Relaxed structures from a DFT study of MoO(H2O)N adsorbed on Mo/N-terminated β-Mo2N(001)

They can include metastable forms and reference structures, such as a clean host or a free molecule. Learned potentials proposed many of the starting structures, and made any amorphous part.

A slab (H2Mo73N37O2), relaxed in rev-vdW-DF2 with the first 72 atoms held:
114
Lattice="12.0037 0 0 -3.0009 9.0027 0 0 0 27.5" pbc="T T F"
Mo 1.511 1.5 6
Mo 7.512 1.5 6
Mo -1.49 4.501 6
Mo 4.511 4.501 6
Mo 1.51 7.502 6
Mo 7.512 7.502 6
N 0.01 0 6.094
N 6.012 0 6.094
N 3.011 3.001 6.094
N 9.013 3.001 6.094
N 0.01 6.002 6.094
N 6.012 6.002 6.094
Mo 4.511 1.5 6.189
Mo 10.513 1.5 6.189
Mo 1.511 4.501 6.189
Mo 7.512 4.501 6.189
Mo -1.49 7.502 6.189
Mo 4.511 7.502 6.189
Mo 3.011 0 7.997
Mo 9.013 0 7.997
Mo 0.01 3.001 7.997
Mo 6.012 3.001 7.997
Mo 3.011 6.002 7.997
Mo 9.013 6.002 7.997
N 1.511 1.5 8.091
N 7.512 1.5 8.091
N -1.49 4.501 8.091
N 4.511 4.501 8.091
N 1.51 7.502 8.091
N 7.512 7.502 8.091
Mo 0.01 0 8.185
Mo 6.012 0 8.185
Mo 3.011 3.001 8.185
Mo 9.013 3.001 8.185
Mo 0.01 6.002 8.185
Mo 6.012 6.002 8.185
Mo 4.511 1.5 9.993
Mo 10.513 1.5 9.993
Mo 1.511 4.501 9.993
Mo 7.512 4.501 9.993
Mo -1.49 7.502 9.993
Mo 4.511 7.502 9.993
N 3.011 0 10.088
N 9.013 0 10.088
N 0.01 3.001 10.088
N 6.012 3.001 10.088
N 3.011 6.002 10.088
N 9.013 6.002 10.088
Mo 1.511 1.5 10.182
Mo 7.512 1.5 10.182
Mo -1.49 4.501 10.182
Mo 4.511 4.501 10.182
Mo 1.51 7.502 10.182
Mo 7.512 7.502 10.182
Mo 0.01 0 11.99
Mo 6.012 0 11.99
Mo 3.011 3.001 11.99
Mo 9.013 3.001 11.99
Mo 0.01 6.002 11.99
Mo 6.012 6.002 11.99
N 4.511 1.5 12.084
N 10.513 1.5 12.084
N 1.511 4.501 12.084
N 7.512 4.501 12.084
N -1.49 7.502 12.084
N 4.511 7.502 12.084
Mo 3.011 0 12.178
Mo 9.013 0 12.178
Mo 0.01 3.001 12.178
Mo 6.012 3.001 12.178
Mo 3.011 6.002 12.178
Mo 9.013 6.002 12.178
N 6.016 0 14.045
N 0.017 5.996 14.037
N 6.011 5.998 14.044
Mo 1.528 7.481 14.033
N 0.003 0.015 14.067
N 3.016 2.989 14.065
N 9.004 3.013 14.067
Mo 7.514 7.508 14.08
Mo 1.469 1.501 14.18
Mo 4.567 1.55 14.236
Mo 7.483 1.523 14.165
Mo -1.482 4.532 14.179
Mo 4.515 4.496 14.165
Mo 7.47 4.467 14.249
Mo -1.508 7.452 14.242
Mo 10.528 1.515 14.266
Mo 1.499 4.477 14.263
Mo 4.503 7.491 14.253
Mo 6.064 0.036 16.043
Mo 8.983 0.02 15.956
Mo -0.007 3.016 16.011
Mo 6.002 3.008 15.989
Mo 3.014 6.01 15.956
Mo 5.96 5.966 16.039
Mo 0.012 8.945 16.045
Mo 3.03 2.994 16.06
Mo 9.03 2.983 16.057
Mo 9.015 6.098 16.059
N 1.586 7.496 16.128
Mo -2.856 8.909 16.123
Mo -0.014 5.982 16.153
N 7.376 7.54 16.153
N 1.486 1.577 16.332
N 10.467 4.503 16.335
N 7.507 1.548 16.356
N 4.5 4.48 16.356
N 9.469 7.429 17.601
Mo -0.86 7.839 18.146
O 0.08 6.264 18.161
H 2.055 1.442 18.52
O 1.984 0.762 19.241
H 1.137 0.927 19.701

A slab (H2Mo73N37O2), relaxed in rev-vdW-DF2 with the first 72 atoms held:
114
Lattice="12.0037 0 0 -3.0009 9.0027 0 0 0 27.5" pbc="T T F"
Mo 1.511 1.5 6
Mo 7.512 1.5 6
Mo -1.49 4.501 6
Mo 4.511 4.501 6
Mo 1.51 7.502 6
Mo 7.512 7.502 6
N 0.01 0 6.094
N 6.012 0 6.094
N 3.011 3.001 6.094
N 9.013 3.001 6.094
N 0.01 6.002 6.094
N 6.012 6.002 6.094
Mo 4.511 1.5 6.189
Mo 10.513 1.5 6.189
Mo 1.511 4.501 6.189
Mo 7.512 4.501 6.189
Mo -1.49 7.502 6.189
Mo 4.511 7.502 6.189
Mo 3.011 0 7.997
Mo 9.013 0 7.997
Mo 0.01 3.001 7.997
Mo 6.012 3.001 7.997
Mo 3.011 6.002 7.997
Mo 9.013 6.002 7.997
N 1.511 1.5 8.091
N 7.512 1.5 8.091
N -1.49 4.501 8.091
N 4.511 4.501 8.091
N 1.51 7.502 8.091
N 7.512 7.502 8.091
Mo 0.01 0 8.185
Mo 6.012 0 8.185
Mo 3.011 3.001 8.185
Mo 9.013 3.001 8.185
Mo 0.01 6.002 8.185
Mo 6.012 6.002 8.185
Mo 4.511 1.5 9.993
Mo 10.513 1.5 9.993
Mo 1.511 4.501 9.993
Mo 7.512 4.501 9.993
Mo -1.49 7.502 9.993
Mo 4.511 7.502 9.993
N 3.011 0 10.088
N 9.013 0 10.088
N 0.01 3.001 10.088
N 6.012 3.001 10.088
N 3.011 6.002 10.088
N 9.013 6.002 10.088
Mo 1.511 1.5 10.182
Mo 7.512 1.5 10.182
Mo -1.49 4.501 10.182
Mo 4.511 4.501 10.182
Mo 1.51 7.502 10.182
Mo 7.512 7.502 10.182
Mo 0.01 0 11.99
Mo 6.012 0 11.99
Mo 3.011 3.001 11.99
Mo 9.013 3.001 11.99
Mo 0.01 6.002 11.99
Mo 6.012 6.002 11.99
N 4.511 1.5 12.084
N 10.513 1.5 12.084
N 1.511 4.501 12.084
N 7.512 4.501 12.084
N -1.49 7.502 12.084
N 4.511 7.502 12.084
Mo 3.011 0 12.178
Mo 9.013 0 12.178
Mo 0.01 3.001 12.178
Mo 6.012 3.001 12.178
Mo 3.011 6.002 12.178
Mo 9.013 6.002 12.178
N 0.006 0.001 14.045
Mo 1.492 1.522 14.033
N 3.004 3.007 14.037
N 9.012 3.005 14.043
Mo 7.51 1.496 14.079
N 0.004 6.014 14.065
N 6.02 5.99 14.067
N 3.017 8.989 14.068
Mo 4.529 1.551 14.242
Mo -1.494 4.507 14.165
Mo 4.503 4.471 14.178
Mo 7.554 4.535 14.249
Mo -1.546 7.453 14.236
Mo 1.551 7.502 14.179
Mo 7.541 7.48 14.166
Mo 10.521 1.512 14.253
Mo 1.522 4.526 14.263
Mo 4.496 7.488 14.266
Mo 3.007 0.059 16.045
Mo 0.006 2.993 15.957
Mo 9.065 3.036 16.039
Mo 3.028 5.988 16.011
Mo 9.023 5.995 15.989
Mo 6.041 8.983 15.956
Mo 8.96 8.966 16.043
Mo 5.875 0.093 16.124
N 1.434 1.507 16.129
Mo 6.009 2.904 16.059
Mo -0.008 6.01 16.06
Mo 5.995 6.02 16.057
N 7.648 1.463 16.152
Mo 3.035 3.02 16.153
N 4.557 4.499 16.334
N 1.534 7.426 16.332
N -1.479 4.523 16.356
N 7.517 7.455 16.356
N 5.556 1.573 17.602
Mo 3.88 1.164 18.146
O 2.941 2.74 18.162
H 0.942 7.563 18.526
O 1.026 8.243 19.246
H 1.879 8.072 19.693

A slab (H2Mo73N37O2), relaxed in rev-vdW-DF2 with the first 72 atoms held:
114
Lattice="12.0037 0 0 -3.0009 9.0027 0 0 0 27.5" pbc="T T F"
Mo 1.511 1.5 6
Mo 7.512 1.5 6
Mo -1.49 4.501 6
Mo 4.511 4.501 6
Mo 1.51 7.502 6
Mo 7.512 7.502 6
N 0.01 0 6.094
N 6.012 0 6.094
N 3.011 3.001 6.094
N 9.013 3.001 6.094
N 0.01 6.002 6.094
N 6.012 6.002 6.094
Mo 4.511 1.5 6.189
Mo 10.513 1.5 6.189
Mo 1.511 4.501 6.189
Mo 7.512 4.501 6.189
Mo -1.49 7.502 6.189
Mo 4.511 7.502 6.189
Mo 3.011 0 7.997
Mo 9.013 0 7.997
Mo 0.01 3.001 7.997
Mo 6.012 3.001 7.997
Mo 3.011 6.002 7.997
Mo 9.013 6.002 7.997
N 1.511 1.5 8.091
N 7.512 1.5 8.091
N -1.49 4.501 8.091
N 4.511 4.501 8.091
N 1.51 7.502 8.091
N 7.512 7.502 8.091
Mo 0.01 0 8.185
Mo 6.012 0 8.185
Mo 3.011 3.001 8.185
Mo 9.013 3.001 8.185
Mo 0.01 6.002 8.185
Mo 6.012 6.002 8.185
Mo 4.511 1.5 9.993
Mo 10.513 1.5 9.993
Mo 1.511 4.501 9.993
Mo 7.512 4.501 9.993
Mo -1.49 7.502 9.993
Mo 4.511 7.502 9.993
N 3.011 0 10.088
N 9.013 0 10.088
N 0.01 3.001 10.088
N 6.012 3.001 10.088
N 3.011 6.002 10.088
N 9.013 6.002 10.088
Mo 1.511 1.5 10.182
Mo 7.512 1.5 10.182
Mo -1.49 4.501 10.182
Mo 4.511 4.501 10.182
Mo 1.51 7.502 10.182
Mo 7.512 7.502 10.182
Mo 0.01 0 11.99
Mo 6.012 0 11.99
Mo 3.011 3.001 11.99
Mo 9.013 3.001 11.99
Mo 0.01 6.002 11.99
Mo 6.012 6.002 11.99
N 4.511 1.5 12.084
N 10.513 1.5 12.084
N 1.511 4.501 12.084
N 7.512 4.501 12.084
N -1.49 7.502 12.084
N 4.511 7.502 12.084
Mo 3.011 0 12.178
Mo 9.013 0 12.178
Mo 0.01 3.001 12.178
Mo 6.012 3.001 12.178
Mo 3.011 6.002 12.178
Mo 9.013 6.002 12.178
N 0.013 0.002 14.045
Mo 1.501 1.515 14.019
N 3.015 3.011 14.03
N 9.01 3.001 14.044
Mo 7.493 1.515 14.071
N -0.001 6.011 14.065
N 6.027 5.994 14.065
N 3.018 8.988 14.071
Mo 10.525 1.506 14.249
Mo 4.505 4.474 14.158
Mo 10.497 4.498 14.171
Mo -1.552 7.443 14.228
Mo 1.546 7.519 14.189
Mo 7.543 7.481 14.163
Mo 4.528 1.546 14.251
Mo 1.511 4.536 14.257
Mo 7.545 4.521 14.256
Mo 4.49 7.472 14.265
Mo 6.046 8.976 15.944
Mo 0.012 2.992 15.953
Mo 9.092 3.031 16.043
Mo 3.017 6.006 16.002
Mo 9.02 5.992 15.987
Mo 8.945 8.958 16.045
Mo 2.988 0.038 16.068
Mo 5.901 0.071 16.142
N 1.417 1.494 16.109
N 7.669 1.464 16.125
Mo 5.997 2.858 16.103
Mo 3.048 3.032 16.149
Mo 0.004 6.017 16.052
Mo 6 6 16.054
N 4.544 4.512 16.314
N 1.518 7.438 16.344
N -1.464 4.535 16.364
N 7.51 7.442 16.362
N 5.674 1.47 17.659
Mo 3.885 1.337 17.999
O 2.821 2.904 18.137
H 2.122 0.179 19.72
H 2.135 1.749 19.796
O 2.703 0.947 19.883

A slab (H2Mo73N37O2), relaxed in rev-vdW-DF2 with the first 72 atoms held:
114
Lattice="12.0037 0 0 -3.0009 9.0027 0 0 0 27.5" pbc="T T F"
Mo 1.511 1.5 6
Mo 7.512 1.5 6
Mo -1.49 4.501 6
Mo 4.511 4.501 6
Mo 1.51 7.502 6
Mo 7.512 7.502 6
N 0.01 0 6.094
N 6.012 0 6.094
N 3.011 3.001 6.094
N 9.013 3.001 6.094
N 0.01 6.002 6.094
N 6.012 6.002 6.094
Mo 4.511 1.5 6.189
Mo 10.513 1.5 6.189
Mo 1.511 4.501 6.189
Mo 7.512 4.501 6.189
Mo -1.49 7.502 6.189
Mo 4.511 7.502 6.189
Mo 3.011 0 7.997
Mo 9.013 0 7.997
Mo 0.01 3.001 7.997
Mo 6.012 3.001 7.997
Mo 3.011 6.002 7.997
Mo 9.013 6.002 7.997
N 1.511 1.5 8.091
N 7.512 1.5 8.091
N -1.49 4.501 8.091
N 4.511 4.501 8.091
N 1.51 7.502 8.091
N 7.512 7.502 8.091
Mo 0.01 0 8.185
Mo 6.012 0 8.185
Mo 3.011 3.001 8.185
Mo 9.013 3.001 8.185
Mo 0.01 6.002 8.185
Mo 6.012 6.002 8.185
Mo 4.511 1.5 9.993
Mo 10.513 1.5 9.993
Mo 1.511 4.501 9.993
Mo 7.512 4.501 9.993
Mo -1.49 7.502 9.993
Mo 4.511 7.502 9.993
N 3.011 0 10.088
N 9.013 0 10.088
N 0.01 3.001 10.088
N 6.012 3.001 10.088
N 3.011 6.002 10.088
N 9.013 6.002 10.088
Mo 1.511 1.5 10.182
Mo 7.512 1.5 10.182
Mo -1.49 4.501 10.182
Mo 4.511 4.501 10.182
Mo 1.51 7.502 10.182
Mo 7.512 7.502 10.182
Mo 0.01 0 11.99
Mo 6.012 0 11.99
Mo 3.011 3.001 11.99
Mo 9.013 3.001 11.99
Mo 0.01 6.002 11.99
Mo 6.012 6.002 11.99
N 4.511 1.5 12.084
N 10.513 1.5 12.084
N 1.511 4.501 12.084
N 7.512 4.501 12.084
N -1.49 7.502 12.084
N 4.511 7.502 12.084
Mo 3.011 0 12.178
Mo 9.013 0 12.178
Mo 0.01 3.001 12.178
Mo 6.012 3.001 12.178
Mo 3.011 6.002 12.178
Mo 9.013 6.002 12.178
N 5.994 0.015 14.044
N 9.018 2.993 14.038
Mo 7.515 1.517 14.109
N 3.012 3.002 14.054
Mo 4.511 4.521 14.123
Mo 10.499 4.494 14.128
N 0.015 5.999 14.054
N 6.004 6.013 14.054
N -2.98 8.99 14.059
Mo 1.509 1.5 14.17
Mo 7.554 4.499 14.231
Mo 1.492 7.519 14.155
Mo 4.517 7.517 14.25
Mo 7.505 7.487 14.158
Mo 4.475 1.471 14.252
Mo 10.515 1.484 14.266
Mo 1.512 4.497 14.263
Mo -1.458 7.523 14.259
Mo 3.004 0.006 15.982
Mo 0.011 3.001 15.974
Mo 2.993 2.988 16.046
Mo 3.005 6.017 15.978
Mo 8.974 5.952 16.033
Mo 3.019 8.949 16.041
Mo 5.998 8.977 15.977
Mo 0.017 0.011 16.054
Mo 6.013 3.051 16.127
Mo 6.117 5.935 16.072
Mo 0.043 6.014 16.052
N 7.522 1.438 16.216
Mo 8.981 3.078 16.184
N -1.435 4.518 16.248
N 4.44 4.551 16.236
N 1.492 7.524 16.345
N 7.528 7.528 16.325
N 1.511 1.498 16.354
O 8.93 3.15 18.146
N 6.092 3.213 18.132
Mo 7.46 4.312 18.129
H 7.164 6.968 18.548
O 7.083 6.231 19.203
H 6.207 6.332 19.627

A slab (H2Mo73N37O2), relaxed in rev-vdW-DF2 with the first 72 atoms held:
114
Lattice="12.0037 0 0 -3.0009 9.0027 0 0 0 27.5" pbc="T T F"
Mo 1.511 1.5 6
Mo 7.512 1.5 6
Mo -1.49 4.501 6
Mo 4.511 4.501 6
Mo 1.51 7.502 6
Mo 7.512 7.502 6
N 0.01 0 6.094
N 6.012 0 6.094
N 3.011 3.001 6.094
N 9.013 3.001 6.094
N 0.01 6.002 6.094
N 6.012 6.002 6.094
Mo 4.511 1.5 6.189
Mo 10.513 1.5 6.189
Mo 1.511 4.501 6.189
Mo 7.512 4.501 6.189
Mo -1.49 7.502 6.189
Mo 4.511 7.502 6.189
Mo 3.011 0 7.997
Mo 9.013 0 7.997
Mo 0.01 3.001 7.997
Mo 6.012 3.001 7.997
Mo 3.011 6.002 7.997
Mo 9.013 6.002 7.997
N 1.511 1.5 8.091
N 7.512 1.5 8.091
N -1.49 4.501 8.091
N 4.511 4.501 8.091
N 1.51 7.502 8.091
N 7.512 7.502 8.091
Mo 0.01 0 8.185
Mo 6.012 0 8.185
Mo 3.011 3.001 8.185
Mo 9.013 3.001 8.185
Mo 0.01 6.002 8.185
Mo 6.012 6.002 8.185
Mo 4.511 1.5 9.993
Mo 10.513 1.5 9.993
Mo 1.511 4.501 9.993
Mo 7.512 4.501 9.993
Mo -1.49 7.502 9.993
Mo 4.511 7.502 9.993
N 3.011 0 10.088
N 9.013 0 10.088
N 0.01 3.001 10.088
N 6.012 3.001 10.088
N 3.011 6.002 10.088
N 9.013 6.002 10.088
Mo 1.511 1.5 10.182
Mo 7.512 1.5 10.182
Mo -1.49 4.501 10.182
Mo 4.511 4.501 10.182
Mo 1.51 7.502 10.182
Mo 7.512 7.502 10.182
Mo 0.01 0 11.99
Mo 6.012 0 11.99
Mo 3.011 3.001 11.99
Mo 9.013 3.001 11.99
Mo 0.01 6.002 11.99
Mo 6.012 6.002 11.99
N 4.511 1.5 12.084
N 10.513 1.5 12.084
N 1.511 4.501 12.084
N 7.512 4.501 12.084
N -1.49 7.502 12.084
N 4.511 7.502 12.084
Mo 3.011 0 12.178
Mo 9.013 0 12.178
Mo 0.01 3.001 12.178
Mo 6.012 3.001 12.178
Mo 3.011 6.002 12.178
Mo 9.013 6.002 12.178
N 3.015 2.999 14.048
N 9.011 2.993 14.044
Mo 4.531 4.483 13.998
N 6.014 6.005 14.045
N 0 0.01 14.071
Mo -1.486 4.494 14.074
N -0.002 6.015 14.06
N 3.009 8.994 14.069
Mo 1.512 1.531 14.187
Mo 7.519 1.493 14.167
Mo 1.48 4.442 14.239
Mo 1.463 7.505 14.182
Mo 7.484 7.519 14.173
Mo 4.57 7.56 14.23
Mo 4.49 1.477 14.264
Mo 10.491 1.488 14.261
Mo 7.501 4.494 14.251
Mo -1.47 7.52 14.271
Mo 6.015 3.013 15.948
Mo 3.004 0.009 16.009
Mo 9.001 0.002 15.993
Mo 8.939 2.981 16.041
Mo 0.011 3.108 16.041
Mo 3.035 5.946 16.034
Mo 8.979 6.016 15.954
Mo 6.059 6.053 16.048
N 4.579 4.494 16.074
N 10.396 4.528 16.146
Mo 0.108 5.911 16.111
Mo -2.98 8.996 16.06
Mo 3.036 8.977 16.061
Mo 2.958 2.975 16.174
N 1.488 7.572 16.329
N 1.457 1.491 16.352
N 7.496 1.475 16.354
N 7.517 7.548 16.362
O 0.383 4.557 17.719
N 3.048 3.373 18.167
Mo 2.192 4.894 18.165
H 3.739 6.9 18.698
O 3.209 6.428 19.4
H 3.839 6.11 20.075
